Relaxed point defects in CaSnO3 (R-3)

Each is one defect in a periodic cell, named by the atoms that it adds and removes. Nearby atoms may have rearranged, and its site needn't be the most stable one. Unless it was free, the lattice is the bulk crystal's, which may come from another functional.

O in place of one Sn atom (Ca12O37Sn11, charge -4), loosely relaxed in r2SCAN:
60
Lattice="2.7512 7.942 -5.0997 8.2536 1.5884 5.0997 8.2536 -1.5884 -5.0997" pbc="T T T"
Ca 11.045 6.308 -7.704
O 9.884 4.74 -6.532
O 12.945 6.167 -6.508
O 7.05 6.108 -6.361
O 9.868 1.396 -6.268
O 7.504 2.993 -6.241
Sn 8.271 4.713 -5.409
Sn 13.747 4.836 -5.302
Sn 8.233 1.538 -4.889
Sn 5.549 6.358 -4.912
Sn 16.571 6.365 -4.864
O 8.934 6.42 -4.506
O 9.384 0.12 -3.958
O 6.407 1.344 -3.973
O 11.929 1.42 -3.988
O 14.576 3.23 -3.996
O 8.854 3.25 -3.959
O 6.285 8.064 -4.001
O 12.363 4.77 -3.89
O 6.647 4.916 -3.95
O 3.767 6.077 -3.927
O 14.824 6.077 -3.88
O 17.203 8.065 -3.904
O 11.757 8.306 -3.857
O 9.578 5.933 -3.24
Ca 10.933 3.418 -3.08
Ca 5.54 3.167 -2.989
Ca 13.684 7.854 -3.046
Ca 8.376 7.854 -2.929
Ca 5.491 -0.042 -2.06
Ca 11.041 0.088 -2.147
Ca 2.835 4.696 -2.131
Ca 13.738 4.711 -2.149
Ca 8.191 4.702 -1.984
O 7.575 0.134 -1.49
O 2.104 -0.093 -1.165
O 15.528 1.839 -1.158
O 4.513 1.879 -1.2
O 10.026 1.914 -1.202
O 7.099 2.943 -1.16
O 12.619 2.969 -1.175
O 4.923 4.667 -1.207
O 12.818 6.591 -1.16
O 13.094 -0.1 -1.135
O 10.36 4.695 -1.138
O 7.395 6.603 -1.091
O 9.965 7.894 -1.068
Sn 8.23 1.461 -0.205
Sn 2.763 1.588 -0.184
Sn 13.742 1.575 -0.165
Sn 11.045 6.376 -0.199
Sn 5.523 3.197 0.19
Sn 10.971 3.164 0.17
O 9.175 3.074 1.104
O 11.735 4.834 1.137
O 9.436 6.475 1.132
O 12.094 1.737 1.163
O 6.568 1.756 1.184
Ca 8.271 4.822 2.134
Ca 8.305 1.645 2.933

O in place of one Sn atom (Ca12O37Sn11, charge -6), loosely relaxed in r2SCAN:
60
Lattice="2.7512 7.942 -5.0997 8.2536 1.5884 5.0997 8.2536 -1.5884 -5.0997" pbc="T T T"
Ca 11.102 6.399 -7.639
O 9.262 5.084 -7.47
Ca 10.953 3.268 -7.208
O 13.003 6.295 -6.408
O 9.869 1.36 -6.284
O 7.726 3.133 -6.182
O 7.104 6.171 -6.165
Sn 8.652 4.872 -5.483
O 10.596 4.347 -5.417
Sn 13.825 4.94 -5.215
Sn 8.241 1.626 -4.845
Sn 5.567 6.347 -4.816
Sn 16.79 6.441 -4.56
O 6.328 1.464 -4.062
O 9.351 0.123 -3.951
O 11.886 1.468 -3.99
O 14.462 3.287 -3.867
O 8.92 6.019 -3.86
O 3.699 6.118 -3.921
O 6.272 8.11 -3.933
O 6.411 4.898 -3.767
O 14.987 6.154 -3.792
O 8.803 3.162 -3.717
O 11.516 8.294 -3.692
O 12.605 5.266 -3.639
Ca 11.031 3.703 -3.376
Ca 13.475 7.662 -3.089
Ca 5.464 3.162 -2.894
Ca 8.366 7.87 -2.842
Ca 5.415 -0.136 -2.207
Ca 8.141 4.748 -2.154
Ca 11.117 0.18 -2.14
Ca 13.896 4.705 -1.949
O 7.394 0.093 -1.32
O 12.54 2.966 -1.268
O 4.525 1.844 -1.159
O 15.496 2.032 -1.248
O 10.352 4.682 -1.247
O 2.099 -0.116 -1.118
O 13.141 -0.097 -1.14
O 9.939 1.768 -1.072
O 7.096 3.019 -1.06
O 4.87 4.745 -1.093
O 12.865 6.582 -1.1
O 7.448 6.605 -0.986
O 9.988 7.849 -1.026
Sn 13.72 1.639 -0.275
Sn 2.751 1.588 -0.168
Sn 11.083 6.312 -0.207
Sn 8.133 1.469 -0.106
Sn 10.917 3.13 0.104
Sn 5.481 3.257 0.227
O 14.714 0.391 0.949
O 12.047 1.665 1.087
O 11.754 4.757 1.072
O 9.492 6.279 1.06
O 9.172 3.044 1.153
O 6.495 1.834 1.271
Ca 8.258 4.806 2.118
Ca 8.271 1.711 3.088

O in place of one Sn atom (Ca12O37Sn11, charge +3, atomic moments summing to 2.4 μB), loosely relaxed in r2SCAN:
60
Lattice="2.7512 7.942 -5.0997 8.2536 1.5884 5.0997 8.2536 -1.5884 -5.0997" pbc="T T T"
Ca 10.981 6.329 -8.146
O 9.833 4.95 -6.545
O 12.745 6 -6.509
O 9.819 1.369 -6.281
O 7.491 3.023 -6.276
O 7.179 6.201 -6.219
Sn 8.157 4.669 -5.359
Sn 13.902 4.696 -5.389
Sn 8.236 1.542 -4.912
Sn 5.525 6.381 -4.87
Sn 16.529 6.351 -4.911
O 10.879 6.158 -4.386
O 8.949 3.303 -4.03
O 11.717 5.161 -3.994
O 14.624 6.044 -4.023
O 9.363 0.167 -3.913
O 6.47 1.314 -3.901
O 11.923 1.317 -3.925
O 14.236 3.312 -3.883
O 6.774 5.04 -3.867
O 9.586 6.021 -3.931
O 3.761 6.063 -3.893
O 17.121 8.021 -3.911
O 6.166 8.055 -3.878
Ca 10.976 3.123 -2.978
Ca 5.548 3.219 -2.996
Ca 13.827 7.915 -2.951
Ca 8.268 7.962 -2.97
Ca 5.423 0.042 -2.138
Ca 10.994 0.076 -2.087
Ca 2.771 4.636 -2.139
Ca 8.35 4.7 -2.087
Ca 13.701 4.738 -2.054
O 7.664 0.097 -1.414
O 13.09 -0.137 -1.174
O 15.505 1.847 -1.163
O 4.508 1.9 -1.173
O 9.985 1.956 -1.208
O 12.607 2.956 -1.192
O 10.407 4.694 -1.168
O 7.42 6.551 -1.177
O 9.919 7.773 -1.151
O 2.131 -0.11 -1.144
O 7.097 3.117 -1.123
O 4.799 4.684 -1.141
O 12.851 6.623 -1.133
Sn 2.727 1.587 -0.178
Sn 13.734 1.563 -0.194
Sn 8.233 1.707 -0.206
Sn 11.044 6.366 -0.173
Sn 5.441 3.161 0.208
Sn 11.036 3.189 0.193
O 6.619 1.748 1.124
O 9.066 0.375 1.153
O 12.121 1.747 1.152
O 9.238 2.903 1.194
O 11.711 4.858 1.161
O 9.38 6.543 1.208
Ca 8.185 4.763 2.107
Ca 8.281 1.622 3.063

O in place of one Sn atom (Ca12O37Sn11, charge +1, atomic moments summing to 0.8 μB), loosely relaxed in r2SCAN:
60
Lattice="2.7512 7.942 -5.0997 8.2536 1.5884 5.0997 8.2536 -1.5884 -5.0997" pbc="T T T"
Ca 11.032 6.267 -7.892
Ca 10.96 3.143 -7.217
O 9.887 4.945 -6.425
O 12.783 6.15 -6.396
O 9.813 1.37 -6.297
O 7.475 2.993 -6.264
O 7.132 6.175 -6.283
Sn 13.835 4.812 -5.465
Sn 8.24 4.671 -5.438
Sn 8.227 1.531 -4.904
Sn 16.558 6.334 -4.905
Sn 5.538 6.373 -4.899
O 10.901 6.161 -4.254
O 11.91 1.342 -3.967
O 8.911 3.261 -3.988
O 14.71 6.029 -3.974
O 6.249 8.065 -3.981
O 9.351 0.113 -3.947
O 6.437 1.318 -3.914
O 14.21 3.366 -3.947
O 6.813 5.042 -3.925
O 3.763 6.055 -3.93
O 17.186 8.026 -3.941
O 11.747 8.309 -3.894
O 11.742 5.197 -3.822
O 9.62 6.038 -3.793
Ca 10.951 3.114 -2.978
Ca 5.539 3.247 -3.02
Ca 13.802 7.875 -2.982
Ca 8.296 7.971 -2.978
Ca 5.404 0.005 -2.16
Ca 10.993 0.01 -2.107
Ca 8.328 4.716 -2.112
Ca 13.712 4.727 -2.088
O 7.576 0.122 -1.357
O 2.131 -0.115 -1.185
O 13.112 -0.141 -1.185
O 4.519 1.898 -1.202
O 9.987 1.908 -1.186
O 15.489 1.868 -1.186
O 12.605 2.943 -1.193
O 7.104 3.106 -1.152
O 4.806 4.696 -1.199
O 10.388 4.659 -1.169
O 7.428 6.567 -1.192
O 12.843 6.594 -1.153
O 9.938 7.766 -1.171
Sn 13.742 1.548 -0.194
Sn 2.731 1.584 -0.209
Sn 8.219 1.705 -0.193
Sn 11.042 6.343 -0.181
Sn 5.43 3.213 0.164
Sn 11.022 3.172 0.193
O 12.102 1.709 1.131
O 6.604 1.823 1.143
O 9.385 6.458 1.13
O 9.227 2.902 1.2
O 11.714 4.835 1.153
Ca 8.156 4.776 2.077
Ca 8.271 1.646 3.104

O in place of one Sn atom (Ca12O37Sn11, charge -1, atomic moments summing to 0.9 μB), loosely relaxed in r2SCAN:
60
Lattice="2.7512 7.942 -5.0997 8.2536 1.5884 5.0997 8.2536 -1.5884 -5.0997" pbc="T T T"
Ca 10.97 6.342 -7.699
O 9.877 4.786 -6.475
O 12.846 6.161 -6.44
O 9.789 1.371 -6.292
O 7.445 3.02 -6.221
O 7.158 6.183 -6.236
Sn 8.284 4.689 -5.377
Sn 13.781 4.823 -5.403
Sn 8.191 1.52 -4.895
Sn 16.548 6.337 -4.893
Sn 5.554 6.388 -4.877
O 10.937 6.117 -4.298
O 6.37 1.34 -3.972
O 11.899 1.368 -3.981
O 6.288 8.085 -3.985
O 9.349 0.114 -3.945
O 8.862 3.217 -3.94
O 14.211 3.36 -3.919
O 6.812 5.059 -3.872
O 11.843 5.062 -3.908
O 14.711 6.041 -3.94
O 3.762 6.078 -3.916
O 17.158 8.032 -3.931
O 9.602 5.898 -3.826
O 11.723 8.297 -3.813
Ca 10.924 3.128 -2.986
Ca 5.56 3.242 -3.007
Ca 16.387 3.208 -3.004
Ca 8.354 7.9 -2.999
Ca 13.748 7.896 -2.994
Ca 5.439 0.04 -2.125
Ca 11.012 0.023 -2.125
Ca 2.747 4.675 -2.141
Ca 13.68 4.736 -2.073
Ca 8.314 4.684 -2.03
O 7.446 0.092 -1.289
O 13.103 -0.155 -1.187
O 2.125 -0.106 -1.166
O 4.481 1.932 -1.216
O 9.982 1.899 -1.192
O 15.471 1.857 -1.184
O 12.581 2.935 -1.208
O 4.826 4.7 -1.19
O 10.418 4.694 -1.192
O 9.933 7.788 -1.156
O 7.093 3.077 -1.111
O 7.408 6.555 -1.143
O 12.86 6.613 -1.13
Sn 8.189 1.535 -0.192
Sn 13.708 1.547 -0.193
Sn 2.72 1.595 -0.198
Sn 11.054 6.37 -0.178
Sn 5.45 3.205 0.175
Sn 10.967 3.172 0.178
O 12.063 1.719 1.126
O 9.157 3.016 1.122
O 11.738 4.834 1.125
O 9.386 6.443 1.116
O 6.556 1.818 1.199
Ca 8.283 1.655 3.038

O in place of one Sn atom (Ca12O37Sn11, charge -3, atomic moments summing to 0.9 μB), loosely relaxed in r2SCAN:
60
Lattice="2.7512 7.942 -5.0997 8.2536 1.5884 5.0997 8.2536 -1.5884 -5.0997" pbc="T T T"
Ca 11.029 6.313 -7.714
O 9.866 4.75 -6.513
O 12.943 6.156 -6.522
O 9.856 1.406 -6.252
O 7.079 6.13 -6.331
O 7.446 2.958 -6.237
Sn 8.223 4.663 -5.464
Sn 13.74 4.831 -5.308
Sn 8.227 1.525 -4.879
Sn 16.574 6.347 -4.852
Sn 5.548 6.38 -4.902
O 9.02 6.43 -4.462
O 6.405 1.336 -3.961
O 11.943 1.397 -3.984
O 14.555 3.239 -4.002
O 8.851 3.275 -3.971
O 6.309 8.075 -4.004
O 9.383 0.124 -3.939
O 12.307 4.769 -3.921
O 6.726 4.978 -3.941
O 3.774 6.083 -3.919
O 14.819 6.058 -3.881
O 17.203 8.056 -3.909
O 11.729 8.274 -3.836
O 9.66 6.014 -3.324
Ca 10.962 3.319 -3.085
Ca 5.558 3.197 -3.01
Ca 13.682 7.846 -3.049
Ca 8.332 7.975 -2.881
Ca 13.689 4.698 -2.178
Ca 5.451 -0.007 -2.104
Ca 11.022 0.086 -2.125
Ca 2.842 4.698 -2.117
Ca 8.219 4.669 -1.976
O 7.503 0.079 -1.387
O 2.123 -0.087 -1.16
O 4.505 1.906 -1.216
O 10.001 1.926 -1.216
O 7.114 2.943 -1.17
O 12.608 2.943 -1.19
O 4.943 4.668 -1.225
O 10.38 4.707 -1.173
O 13.091 -0.115 -1.134
O 15.529 1.825 -1.146
O 7.418 6.587 -1.104
O 12.845 6.591 -1.137
O 9.964 7.876 -1.074
Sn 8.231 1.462 -0.183
Sn 2.764 1.599 -0.182
Sn 13.74 1.562 -0.171
Sn 11.056 6.376 -0.187
Sn 5.524 3.202 0.171
Sn 10.974 3.169 0.158
O 12.082 1.727 1.144
O 9.177 3.067 1.095
O 11.745 4.834 1.127
O 9.447 6.465 1.143
O 6.571 1.785 1.193
Ca 8.256 4.81 2.139
Ca 8.319 1.646 2.953

O in place of one Sn atom (Ca12O37Sn11, charge -5, atomic moments summing to 0.9 μB), loosely relaxed in r2SCAN:
60
Lattice="2.7512 7.942 -5.0997 8.2536 1.5884 5.0997 8.2536 -1.5884 -5.0997" pbc="T T T"
Ca 11.124 6.476 -7.766
Ca 10.99 3.263 -7.205
O 9.567 5.171 -6.91
O 12.933 6.247 -6.447
O 9.857 1.337 -6.328
O 7.653 3.093 -6.182
O 7.102 6.158 -6.197
O 10.346 3.956 -5.29
Sn 8.43 4.781 -5.229
Sn 13.722 4.909 -5.222
Sn 8.25 1.604 -4.862
Sn 5.546 6.371 -4.868
Sn 16.603 6.394 -4.897
O 9.405 0.16 -3.969
O 6.372 1.346 -3.995
O 11.922 1.447 -3.98
O 6.272 8.105 -3.974
O 17.294 8.112 -4.021
O 14.509 3.295 -3.913
O 6.506 4.893 -3.904
O 3.71 6.161 -3.941
O 9 5.993 -3.768
O 14.914 6.142 -3.848
O 12.472 5.085 -3.682
O 8.621 3.131 -3.624
Ca 10.952 3.553 -3.208
Ca 16.523 3.265 -2.965
Ca 13.595 7.788 -3.038
Ca 8.376 7.897 -2.998
Ca 5.556 3.154 -2.924
Ca 5.478 -0.124 -2.125
Ca 11.082 0.148 -2.147
Ca 13.84 4.744 -2.01
Ca 8.181 4.782 -2.045
O 7.499 0.183 -1.401
O 2.109 -0.091 -1.152
O 13.133 -0.074 -1.188
O 4.559 1.858 -1.169
O 15.514 1.937 -1.189
O 12.608 2.996 -1.192
O 10.359 4.726 -1.18
O 9.961 7.838 -1.152
O 10.027 1.889 -1.149
O 7.103 3.059 -1.071
O 4.877 4.736 -1.138
O 12.829 6.618 -1.127
O 7.359 6.652 -1.08
Sn 8.218 1.535 -0.172
Sn 2.776 1.611 -0.206
Sn 13.74 1.608 -0.2
Sn 11.06 6.378 -0.188
Sn 10.971 3.182 0.15
Sn 5.506 3.258 0.22
O 12.068 1.699 1.129
O 9.183 3.11 1.113
O 11.747 4.843 1.128
O 9.436 6.476 1.097
O 6.559 1.829 1.225
O 8.925 0.404 1.297
Ca 8.301 1.706 2.983

Ca in place of one O atom (Ca13O35Sn12, charge +2), loosely relaxed in r2SCAN:
60
Lattice="2.7512 7.942 -5.0997 8.2536 1.5884 5.0997 8.2536 -1.5884 -5.0997" pbc="T T T"
Ca 11.106 6.212 -8.159
Ca 10.882 3.166 -7.173
O 7.722 3.133 -6.424
O 10.012 5.195 -6.287
O 7.093 6.162 -6.239
O 12.551 6.253 -6.2
Sn 8.248 4.773 -5.294
Sn 13.728 4.773 -5.294
Sn 8.282 1.573 -5.242
Sn 5.489 6.275 -4.863
Sn 16.493 6.363 -4.853
Sn 11.002 6.275 -4.782
O 9.017 3.203 -4.058
O 6.567 1.383 -3.958
O 14.406 3.289 -3.971
O 9.291 0.216 -3.95
O 11.939 1.281 -3.937
O 6.646 4.839 -3.935
O 12.144 4.884 -3.909
O 3.724 5.95 -3.874
O 9.161 6.074 -3.917
O 14.676 6.122 -3.936
O 6.112 7.978 -3.864
O 17.253 8.069 -3.919
O 11.551 7.839 -3.601
Ca 5.334 3.205 -3
Ca 8.248 7.967 -2.951
Ca 11.13 3.164 -2.949
Ca 13.704 7.927 -2.929
Ca 8.307 1.754 -2.53
Ca 5.424 -0.088 -2.109
Ca 13.827 4.748 -2.111
Ca 8.195 4.904 -2.069
Ca 11.113 -0.072 -2.047
O 15.458 1.893 -1.283
O 1.667 2.839 -1.293
O 10.078 1.772 -1.179
O 4.753 4.674 -1.158
O 7.223 6.694 -1.173
O 2.055 -0.157 -1.066
O 13.14 -0.087 -1.114
O 4.586 1.779 -1.124
O 12.643 3.029 -1.103
O 7.135 3.056 -1.135
O 10.253 4.589 -1.137
O 12.795 6.525 -1.097
O 9.843 7.706 -1.114
Sn 2.78 1.525 -0.155
Sn 13.758 1.598 -0.161
Sn 10.973 6.271 -0.178
Sn 8.113 1.321 0.123
Sn 10.964 3.087 0.198
Sn 5.479 3.188 0.183
O 12.163 1.734 1.214
O 9.234 2.665 1.229
O 11.525 4.779 1.206
O 9.341 6.507 1.183
O 6.548 1.87 1.35
Ca 8.271 4.627 1.873
Ca 8.218 1.55 3.177

Ca in place of one O atom (Ca13O35Sn12, charge +4), loosely relaxed in r2SCAN:
60
Lattice="2.7512 7.942 -5.0997 8.2536 1.5884 5.0997 8.2536 -1.5884 -5.0997" pbc="T T T"
Ca 11.071 6.133 -8.21
Ca 10.959 3.158 -7.176
O 7.708 3.129 -6.4
O 9.939 1.31 -6.332
O 9.991 5.193 -6.293
O 7.082 6.125 -6.276
O 12.51 6.214 -6.205
Sn 8.222 4.76 -5.294
Sn 13.772 4.753 -5.299
Sn 8.268 1.568 -5.225
Sn 5.505 6.284 -4.906
Sn 16.501 6.365 -4.883
Sn 11.01 6.137 -4.775
O 9.26 0.154 -3.96
O 8.939 3.157 -3.969
O 14.443 3.256 -3.983
O 14.686 6.096 -3.951
O 11.443 7.948 -4.001
O 17.238 8.074 -3.951
O 6.524 1.35 -3.944
O 11.9 1.279 -3.894
O 12.182 4.832 -3.876
O 6.649 4.861 -3.939
O 3.766 5.947 -3.915
O 9.194 6.025 -3.906
O 6.121 7.983 -3.884
Ca 5.394 3.217 -2.994
Ca 8.266 7.934 -2.981
Ca 13.614 7.873 -2.999
Ca 11.072 3.157 -2.921
Ca 8.276 1.596 -2.546
Ca 5.255 -0.09 -2.187
Ca 13.81 4.734 -2.089
Ca 8.198 4.867 -2.074
Ca 11.11 -0.119 -2.032
O 15.44 1.927 -1.299
O 13.155 -0.103 -1.161
O 4.831 4.653 -1.164
O 12.757 6.562 -1.189
O 7.25 6.679 -1.187
O 9.858 7.696 -1.161
O 2.092 -0.15 -1.123
O 4.595 1.796 -1.1
O 7.196 2.892 -1.083
O 12.598 2.984 -1.132
O 10.237 4.561 -1.081
O 9.908 1.722 -1.018
Sn 2.768 1.522 -0.152
Sn 13.75 1.575 -0.193
Sn 10.987 6.294 -0.192
Sn 5.417 3.185 0.23
Sn 8.277 1.787 0.275
Sn 11.055 3.161 0.254
O 12.11 1.675 1.159
O 11.627 4.838 1.202
O 9.405 6.585 1.195
O 6.576 1.85 1.32
O 9.381 2.883 1.455
Ca 8.276 4.813 1.959
Ca 8.206 1.588 3.293

Ca in place of one O atom (Ca13O35Sn12, charge +3, atomic moments summing to 0.6 μB), loosely relaxed in r2SCAN:
60
Lattice="2.7512 7.942 -5.0997 8.2536 1.5884 5.0997 8.2536 -1.5884 -5.0997" pbc="T T T"
Ca 11.092 6.184 -8.181
Ca 10.915 3.165 -7.177
O 9.934 1.275 -6.371
O 7.717 3.129 -6.424
O 10.002 5.191 -6.29
O 7.085 6.144 -6.255
O 12.529 6.239 -6.201
Sn 8.235 4.762 -5.297
Sn 13.74 4.765 -5.293
Sn 8.278 1.57 -5.247
Sn 5.493 6.278 -4.88
Sn 16.495 6.36 -4.869
Sn 11.001 6.217 -4.785
O 9.278 0.196 -3.956
O 6.548 1.375 -3.964
O 8.983 3.185 -4.025
O 14.411 3.277 -3.971
O 11.923 1.276 -3.914
O 6.646 4.843 -3.939
O 12.151 4.863 -3.894
O 3.737 5.95 -3.894
O 9.172 6.062 -3.92
O 14.679 6.106 -3.942
O 6.11 7.98 -3.87
O 17.248 8.068 -3.937
O 11.523 7.895 -3.777
Ca 5.358 3.208 -2.994
Ca 13.681 7.905 -2.951
Ca 8.251 7.958 -2.969
Ca 11.1 3.159 -2.937
Ca 8.279 1.68 -2.549
Ca 5.369 -0.096 -2.135
Ca 13.812 4.739 -2.099
Ca 8.203 4.895 -2.072
Ca 11.106 -0.093 -2.037
O 15.45 1.901 -1.294
O 4.793 4.66 -1.161
O 7.226 6.688 -1.181
O 2.07 -0.155 -1.089
O 13.142 -0.095 -1.133
O 9.979 1.735 -1.079
O 4.598 1.787 -1.109
O 7.189 2.987 -1.084
O 12.61 2.996 -1.12
O 10.249 4.57 -1.111
O 12.774 6.547 -1.143
O 9.844 7.693 -1.144
Sn 2.777 1.522 -0.155
Sn 13.756 1.587 -0.175
Sn 10.978 6.281 -0.186
Sn 8.21 1.552 0.179
Sn 11.006 3.123 0.233
Sn 5.451 3.187 0.209
O 12.152 1.716 1.201
O 11.575 4.81 1.204
O 9.368 6.536 1.182
O 6.568 1.857 1.332
O 9.3 2.769 1.338
Ca 8.266 4.712 1.911
Ca 8.215 1.56 3.223

Ca in place of one O atom (Ca13O35Sn12, charge +1, atomic moments summing to 0.8 μB), loosely relaxed in r2SCAN:
60
Lattice="2.7512 7.942 -5.0997 8.2536 1.5884 5.0997 8.2536 -1.5884 -5.0997" pbc="T T T"
Ca 11.079 6.176 -8.105
Ca 10.894 3.103 -7.203
O 9.897 1.234 -6.369
O 7.663 3.079 -6.387
O 9.983 5.004 -6.322
O 7.092 6.131 -6.256
O 12.629 6.213 -6.306
Sn 8.245 4.733 -5.296
Sn 13.712 4.789 -5.317
Sn 8.272 1.547 -5.187
Sn 5.505 6.274 -4.867
Sn 10.947 6.362 -4.899
Sn 16.494 6.35 -4.849
O 11.925 1.305 -3.956
O 8.986 3.16 -4.015
O 14.366 3.31 -3.968
O 6.623 4.82 -3.951
O 12.119 4.982 -3.953
O 9.293 0.175 -3.926
O 6.569 1.335 -3.9
O 3.726 5.962 -3.893
O 9.12 6.018 -3.911
O 14.685 6.124 -3.936
O 6.173 7.977 -3.888
O 17.238 8.052 -3.906
O 11.529 7.912 -3.525
Ca 5.365 3.192 -2.992
Ca 11.135 3.22 -2.99
Ca 13.69 7.921 -2.94
Ca 8.3 7.952 -2.948
Ca 8.315 1.712 -2.442
Ca 5.426 -0.103 -2.092
Ca 11.138 -0.061 -2.081
Ca 13.8 4.778 -2.132
Ca 8.202 4.896 -2.082
O 10.185 1.813 -1.231
O 15.459 1.874 -1.245
O 7.052 3.145 -1.211
O 10.281 4.609 -1.159
O 4.716 4.681 -1.154
O 7.249 6.681 -1.163
O 2.082 -0.158 -1.069
O 13.144 -0.094 -1.108
O 4.578 1.773 -1.125
O 12.688 3.055 -1.096
O 12.793 6.544 -1.111
O 9.853 7.728 -1.094
Sn 10.982 6.28 -0.187
Sn 2.784 1.52 -0.149
Sn 13.753 1.59 -0.146
Sn 8.119 1.372 0.198
Sn 10.986 3.103 0.176
Sn 5.471 3.207 0.162
O 12.16 1.735 1.217
O 9.267 2.748 1.246
O 11.565 4.787 1.182
O 9.338 6.473 1.17
O 6.524 1.931 1.39
Ca 8.218 4.642 1.915
Ca 8.247 1.562 3.215

Ca in place of one Sn atom (Ca13O36Sn11, charge -2), relaxed in r2SCAN:
60
Lattice="2.7512 7.942 -5.0997 8.2536 1.5884 5.0997 8.2536 -1.5884 -5.0997" pbc="T T T"
Ca 11.001 6.353 -7.961
Ca 11.006 3.219 -7.201
O 9.917 4.969 -6.373
O 12.739 6.1 -6.376
O 9.896 1.427 -6.254
O 7.09 6.187 -6.267
O 7.565 3.06 -6.242
Sn 8.24 4.771 -5.285
Sn 13.751 4.753 -5.286
Sn 8.25 1.582 -4.902
Sn 5.486 6.347 -4.914
Sn 16.511 6.362 -4.911
Ca 10.999 6.351 -4.791
O 14.527 3.234 -3.974
O 6.515 4.848 -3.984
O 3.685 6.109 -3.958
O 9.376 0.153 -3.942
O 6.452 1.323 -3.942
O 11.979 1.309 -3.929
O 8.91 3.243 -3.921
O 12.272 4.755 -3.87
O 8.973 6.052 -3.865
O 14.746 6.097 -3.918
O 6.174 8.028 -3.947
O 17.181 8.049 -3.942
O 11.768 8.255 -3.878
Ca 5.472 3.136 -2.973
Ca 11.009 3.169 -3.002
Ca 8.243 7.938 -2.982
Ca 13.767 7.957 -2.995
Ca 5.535 -0.024 -2.082
Ca 10.976 -0.026 -2.093
Ca 8.222 4.757 -2.117
Ca 13.756 4.761 -2.123
O 7.605 0.024 -1.28
O 2.078 -0.079 -1.162
O 4.538 1.826 -1.158
O 10.072 1.878 -1.176
O 15.541 1.859 -1.165
O 7.118 2.995 -1.177
O 12.642 3.013 -1.161
O 4.841 4.633 -1.172
O 10.348 4.696 -1.199
O 12.77 6.633 -1.197
O 9.882 7.806 -1.173
O 13.066 -0.08 -1.149
O 7.321 6.609 -1.141
Sn 2.755 1.585 -0.177
Sn 8.267 1.579 -0.201
Sn 13.753 1.596 -0.18
Sn 10.998 6.371 -0.208
Sn 5.521 3.173 0.187
Sn 10.995 3.198 0.171
O 9.191 3.04 1.107
O 11.669 4.877 1.146
O 9.386 6.526 1.142
O 6.613 1.753 1.166
O 12.128 1.794 1.174
Ca 8.271 4.81 2.131
Ca 8.271 1.619 2.955

Ca in place of one Sn atom (Ca13O36Sn11, charge -1, atomic moments summing to 0.8 μB), relaxed in r2SCAN:
60
Lattice="2.7512 7.942 -5.0997 8.2536 1.5884 5.0997 8.2536 -1.5884 -5.0997" pbc="T T T"
Ca 10.998 6.356 -8.004
Ca 11.013 3.199 -7.204
O 9.915 4.977 -6.364
O 12.732 6.093 -6.367
O 7.09 6.184 -6.27
O 9.892 1.428 -6.248
O 7.556 3.058 -6.247
Sn 13.778 4.731 -5.285
Sn 8.211 4.759 -5.29
Sn 8.25 1.582 -4.898
Sn 5.481 6.354 -4.917
Sn 16.513 6.361 -4.908
Ca 10.995 6.353 -4.802
O 14.512 3.228 -3.961
O 6.527 4.867 -3.973
O 9.377 0.163 -3.929
O 6.46 1.319 -3.932
O 11.981 1.304 -3.925
O 8.911 3.256 -3.934
O 12.268 4.753 -3.897
O 3.689 6.108 -3.947
O 8.967 6.06 -3.89
O 14.737 6.089 -3.929
O 6.16 8.027 -3.936
O 17.173 8.044 -3.929
O 11.776 8.254 -3.901
Ca 5.475 3.138 -2.979
Ca 11.005 3.157 -3.001
Ca 8.233 7.952 -2.978
Ca 13.781 7.959 -2.994
Ca 5.518 -0.016 -2.084
Ca 10.987 -0.007 -2.093
Ca 8.234 4.753 -2.111
Ca 13.749 4.765 -2.115
O 7.615 0.021 -1.27
O 2.077 -0.078 -1.161
O 4.536 1.832 -1.157
O 10.07 1.883 -1.182
O 15.545 1.853 -1.156
O 7.117 3 -1.181
O 12.643 3.009 -1.163
O 4.848 4.636 -1.175
O 10.351 4.695 -1.198
O 12.769 6.636 -1.192
O 9.88 7.8 -1.173
O 13.071 -0.083 -1.145
O 7.322 6.609 -1.15
Sn 2.752 1.586 -0.176
Sn 8.274 1.61 -0.204
Sn 13.756 1.595 -0.178
Sn 10.995 6.37 -0.203
Sn 5.515 3.165 0.186
Sn 11.005 3.199 0.17
O 9.2 3.023 1.116
O 11.668 4.878 1.148
O 6.624 1.749 1.157
O 12.133 1.797 1.174
O 9.384 6.528 1.151
Ca 8.271 4.803 2.137
Ca 8.266 1.613 2.968

Sn in place of one O atom (Ca12O35Sn13, charge +2), loosely relaxed in r2SCAN:
60
Lattice="2.7512 7.942 -5.0997 8.2536 1.5884 5.0997 8.2536 -1.5884 -5.0997" pbc="T T T"
Ca 11.078 6.238 -8.127
Ca 10.925 3.196 -7.19
O 9.914 1.313 -6.431
O 7.77 3.191 -6.408
O 10.061 5.16 -6.234
O 7.17 6.215 -6.229
O 12.6 6.305 -6.211
Sn 8.253 1.576 -5.271
Sn 8.272 4.808 -5.275
Sn 13.754 4.81 -5.307
Sn 5.537 6.331 -4.874
Sn 16.521 6.387 -4.867
Sn 11.038 6.358 -4.756
O 6.402 1.54 -4.214
O 9.295 0.128 -4.129
O 11.908 1.354 -4.004
O 14.444 3.297 -4.009
O 17.254 8.134 -3.975
O 8.851 3.045 -3.858
O 6.68 4.912 -3.925
O 12.178 4.923 -3.92
O 3.761 6.014 -3.899
O 14.731 6.104 -3.921
O 6.178 8.04 -3.908
O 9.228 5.972 -3.839
O 11.603 7.865 -3.416
Ca 5.346 3.285 -3.054
Ca 11.037 3.226 -3.012
Ca 8.296 7.924 -2.949
Ca 13.764 7.891 -2.912
Sn 8.114 1.498 -2.442
Ca 5.386 -0.027 -2.209
Ca 11.123 -0.021 -2.123
Ca 13.838 4.703 -2.107
Ca 8.194 4.854 -2.047
O 15.437 1.945 -1.381
O 9.95 1.806 -1.274
O 13.128 -0.101 -1.159
O 4.607 1.845 -1.184
O 7.179 3.012 -1.157
O 12.54 2.977 -1.232
O 4.81 4.707 -1.188
O 7.272 6.688 -1.165
O 2.163 -0.141 -1.142
O 10.262 4.635 -1.139
O 12.868 6.514 -1.069
O 9.879 7.757 -1.105
Sn 13.723 1.617 -0.267
Sn 2.804 1.564 -0.227
Sn 11.014 6.316 -0.192
Sn 10.95 3.122 0.151
Sn 5.482 3.211 0.168
Sn 8.144 1.281 0.267
O 12.116 1.72 1.115
O 9.245 2.717 1.22
O 11.545 4.798 1.175
O 9.398 6.567 1.189
O 6.513 1.883 1.35
Ca 8.309 4.692 1.851
Ca 8.28 1.604 3.264
